Relaxed structures from a DFT study of the gas-phase abstraction MoOF4 + CH3 → MoOF3 + CH3F

They can include metastable forms and fragments. Learned potentials proposed many of the starting structures.

A free molecule (3 F, 1 Mo and 1 O atoms, doublet), relaxed in ωB97X-D3(BJ):
5
pbc="F F F"
Mo -0.086 0.044 0.131
F 1.54 0.645 -0.527
F 0.217 -1.182 1.486
F -0.599 -0.853 -1.409
O -1.073 1.345 0.32

The products' complex (1 C, 4 F, 3 H, 1 Mo and 1 O atoms, doublet), relaxed in ωB97X-D3(BJ):
10
pbc="F F F"
Mo -0.622 -1.214 -0.514
F 0.283 0.173 1.014
F 0.886 -0.635 -1.475
F -0.983 -2.58 -1.723
F -0.481 -2.387 0.93
O -1.962 -0.266 -0.629
C 0.659 1.506 0.657
H -0.262 2.033 0.374
H 1.361 1.429 -0.182
H 1.122 1.942 1.55

The reactants' complex (1 C, 4 F, 3 H, 1 Mo and 1 O atoms, doublet), relaxed in ωB97X-D3(BJ):
10
pbc="F F F"
Mo -0.973 -0.219 -0.629
F 0.255 -1.437 -1.261
F -1.171 -1.316 0.837
F -1.524 1.164 0.456
F -0.096 1.05 -1.634
O -2.305 -0.543 -1.519
C 1.395 0.312 0.899
H 1.437 -0.675 1.366
H 0.952 1.145 1.45
H 2.03 0.52 0.034
